Relaxed surfaces of ZrHfAl6 (I4/mmm)

Miller indices refer to the conventional cell with roughly a = 4.0 Å, c = 34.9 Å. A slab's termination, or an adsorbate's site, needn't be the most stable one. Unless it was free, the lattice is the bulk crystal's, which may come from another functional.

A (118) slab (60 Al, 10 Hf and 10 Zr atoms), relaxed in r2SCAN:
80
Lattice="5.6071 0 0 2.8036 20.7199 0 0 0 24.5823" pbc="T T F"
Al 2.803 17.445 7.349
Al 4.191 19.977 7.255
Al 7.02 19.978 7.251
Al 2.803 2.002 7.38
Zr 5.606 1.768 7.474
Al 2.802 7.286 7.548
Al 1.353 4.398 7.612
Al 4.254 4.397 7.613
Al 2.801 12.448 7.597
Hf 5.605 6.992 7.665
Al 1.332 9.62 7.681
Al 4.273 9.62 7.681
Hf 5.605 12.191 7.742
Al 4.249 14.832 7.714
Al 6.962 14.832 7.713
Zr 5.606 17.469 7.659
Zr 2.803 0.222 9.758
Al 5.606 0.284 9.801
Al 4.19 18.469 9.809
Al 7.023 18.469 9.809
Al 1.392 2.858 9.869
Al 4.214 2.858 9.87
Hf 2.804 5.51 9.861
Al 5.607 5.456 9.946
Hf 2.803 10.719 9.946
Al 1.382 8.09 9.984
Al 4.224 8.091 9.984
Al 5.606 10.666 10.037
Al 4.221 13.288 10.047
Al 6.991 13.288 10.047
Al 5.606 15.861 9.981
Zr 2.803 15.96 10.03
Zr 2.804 19.391 12.11
Al 1.402 1.348 12.196
Al 4.206 1.348 12.195
Al 2.804 3.962 12.243
Hf 5.607 3.953 12.237
Al 5.607 19.539 12.23
Al 1.403 6.567 12.291
Al 4.204 6.566 12.291
Al 2.804 9.171 12.34
Hf 5.607 9.18 12.345
Al 4.205 16.926 12.291
Al 7.009 16.926 12.291
Al 4.206 11.785 12.387
Al 7.009 11.785 12.387
Al 2.803 14.314 12.352
Zr 5.607 14.462 12.472
Al 5.608 2.467 14.545
Al 4.19 20.565 14.536
Al 7.027 20.565 14.536
Hf 2.804 2.414 14.636
Al 1.383 5.042 14.598
Al 4.225 5.043 14.599
Al 5.607 7.677 14.636
Zr 5.608 17.893 14.552
Al 2.805 17.992 14.602
Hf 2.804 7.623 14.721
Al 1.393 10.275 14.713
Al 4.215 10.275 14.714
Al 5.608 12.849 14.781
Zr 2.804 12.911 14.824
Al 4.221 15.384 14.773
Al 6.995 15.384 14.773
Hf 5.61 0.942 16.84
Al 1.334 3.513 16.901
Al 4.275 3.513 16.901
Hf 5.609 6.141 16.917
Zr 2.805 16.383 16.923
Al 4.162 19.021 16.869
Al 7.056 19.021 16.869
Al 2.806 0.685 16.985
Al 2.806 5.847 17.034
Al 1.354 8.736 16.969
Al 4.254 8.735 16.97
Zr 5.608 11.365 17.108
Al 2.804 11.131 17.202
Al 5.608 16.408 17.234
Al 4.22 13.876 17.327
Al 6.998 13.875 17.332

A (001) slab (12 Al, 2 Hf and 2 Zr atoms), relaxed in r2SCAN with the first 8 atoms held:
16
Lattice="3.9649 0 0 0 3.9649 0 0 0 30.2931" pbc="T T F"
Zr 1.982 1.982 11.735
Al 0 0 11.895
Al 1.982 0 14.025
Al 0 1.982 14.025
Hf 0 0 16.208
Al 1.982 1.982 16.235
Al 1.982 0 18.409
Al 0 1.982 18.409
Al 0 0 7.548
Zr 1.982 1.982 7.723
Al 1.982 0 9.692
Al 0 1.982 9.692
Al 0 0 20.508
Hf 1.982 1.982 20.614
Al 1.982 0 22.675
Al 0 1.982 22.675

A (116) slab (60 Al, 10 Hf and 10 Zr atoms), relaxed in r2SCAN with the first 29 atoms held:
80
Lattice="5.6071 0 0 0 19.3467 0 0 0 27.3184" pbc="T T F"
Al 0 13.711 11.594
Zr 2.804 13.856 11.664
Al 1.402 11.184 11.931
Al 4.205 11.184 11.931
Al 0 8.584 12.232
Hf 2.804 8.608 12.244
Al 1.402 6.017 12.55
Al 4.205 6.017 12.55
Al 0 3.45 12.867
Hf 2.804 3.425 12.855
Al 1.402 0.85 13.168
Al 4.205 0.85 13.168
Zr 2.804 17.525 13.435
Al 0 17.669 13.505
Al 1.402 15.081 13.812
Al 4.205 15.081 13.812
Al 2.804 12.492 14.119
Zr 0 12.637 14.189
Al 1.402 9.965 14.456
Al 4.205 9.965 14.456
Hf 0 7.39 14.769
Al 2.804 7.365 14.757
Al 1.402 4.798 15.074
Al 4.205 4.798 15.074
Hf 0 2.206 15.38
Al 2.804 2.231 15.392
Al 1.402 18.978 15.693
Al 4.205 18.978 15.693
Zr 0 16.306 15.96
Al 1.422 8.301 7.676
Al 4.186 8.301 7.676
Al 0 5.911 7.769
Hf 2.804 5.8 7.938
Al 1.438 3.251 8.216
Al 4.169 3.251 8.216
Al 0 0.855 8.285
Zr 2.804 0.655 8.416
Al 1.411 17.511 8.482
Al 4.196 17.511 8.482
Al 2.804 15.027 8.864
Zr 0 15.084 9.169
Al 2.804 10.041 9.473
Al 1.373 12.461 9.472
Al 4.234 12.461 9.472
Hf 0 9.803 9.668
Al 1.418 7.18 10.086
Al 4.189 7.18 10.086
Hf 0 4.603 10.346
Al 2.804 4.585 10.387
Al 1.409 2.024 10.662
Al 4.198 2.024 10.662
Zr 0 18.757 10.875
Al 2.804 18.838 10.93
Al 1.417 16.325 11.209
Al 4.19 16.325 11.209
Al 2.804 16.409 16.009
Al 1.39 13.835 16.41
Al 4.217 13.835 16.41
Al 0 11.338 16.682
Zr 2.804 11.401 16.751
Al 1.398 8.784 16.96
Al 4.209 8.784 16.96
Al 0 6.208 17.222
Al 1.338 3.56 17.503
Al 4.269 3.56 17.503
Hf 2.804 6.114 17.46
Al 0 0.654 17.9
Hf 2.804 1.054 17.937
Al 1.455 17.678 18.161
Al 4.153 17.678 18.161
Zr 2.804 15.085 18.459
Al 0 15.146 18.775
Al 1.392 12.662 19.145
Al 4.215 12.662 19.145
Zr 0 10.187 19.173
Al 1.347 7.63 19.411
Al 4.26 7.63 19.411
Al 2.804 10.032 19.386
Al 2.804 3.759 19.634
Hf 0 4.956 19.611

A (114) slab (48 Al, 8 Hf and 8 Zr atoms), relaxed in r2SCAN:
64
Lattice="5.6071 0 0 2.8036 18.3029 0 0 0 25.6577" pbc="T T F"
Al 4.209 11.042 7.753
Al 7.007 11.042 7.753
Al 5.608 0.333 8.129
Al 2.805 8.594 8.085
Zr 5.608 17.836 8.159
Hf 5.608 8.628 8.325
Al 4.245 15.316 8.622
Al 6.971 15.316 8.622
Al 1.337 6.196 8.883
Al 4.271 6.196 8.882
Al 5.608 12.953 9.256
Al 2.803 4.025 9.447
Hf 5.607 3.577 9.48
Zr 2.804 12.915 9.492
Al 1.439 1.116 10.174
Al 4.17 1.115 10.175
Al 4.215 10.266 10.296
Al 6.999 10.266 10.297
Zr 2.804 16.832 10.7
Al 5.607 16.913 10.759
Hf 2.803 7.765 10.895
Al 5.607 7.765 10.948
Al 4.21 14.449 11.415
Al 7.004 14.449 11.415
Al 1.373 5.307 11.534
Al 4.233 5.307 11.534
Hf 2.804 2.795 12.054
Al 5.608 2.77 12.123
Al 2.803 11.948 12.185
Zr 5.606 12.102 12.247
Al 1.397 0.24 12.75
Al 4.211 0.241 12.751
Al 4.199 9.473 12.907
Al 7.013 9.474 12.908
Zr 5.608 15.915 13.41
Al 2.803 6.944 13.534
Al 2.804 16.068 13.473
Hf 5.607 6.919 13.604
Al 1.43 4.407 14.124
Al 4.177 4.407 14.124
Al 4.21 13.568 14.242
Al 7.004 13.568 14.242
Al 2.804 1.949 14.71
Hf 5.608 1.949 14.763
Al 5.607 11.103 14.899
Zr 2.803 11.185 14.958
Al 4.215 17.75 15.361
Al 6.999 17.751 15.362
Al 1.365 8.598 15.484
Al 4.241 8.599 15.483
Al 5.607 5.689 16.211
Hf 2.804 6.137 16.178
Zr 2.803 15.102 16.166
Al 5.607 15.064 16.402
Al 1.467 3.518 16.774
Al 4.139 3.518 16.775
Al 4.243 12.701 17.035
Al 6.97 12.701 17.035
Hf 2.803 1.086 17.333
Al 2.803 9.381 17.528
Zr 5.607 10.181 17.499
Al 5.606 1.12 17.573
Al 4.207 16.974 17.905
Al 7.006 16.975 17.904
